Relaxed crystal structures

Ti8CN2 (C2/m), relaxed in r2SCAN:
{"group": "C2/m", "cell": {"a": 9.81, "b": 6.089, "c": 5.024, "beta": 90}, "sites": [["Ti", "4i", 0.1421, 0, 0.3081], ["Ti", "4i", 0.6411, 0, 0.3158], ["Ti", "8j", 0.3906, 0.2535, 0.1969], ["C", "2a", 0, 0, 0], ["N", "4f", 0.25, 0.25, 0.5]]}

Ti8C3N (R-3m), relaxed in r2SCAN:
{"group": "R-3m", "cell": {"a": 6.076, "c": 14.803}, "sites": [["Ti", "6c", 0, 0, 0.2449], ["Ti", "18h", 0.1574, 0.8426, 0.0848], ["C", "9d", 0.5, 0, 0.5], ["N", "3a", 0, 0, 0]]}
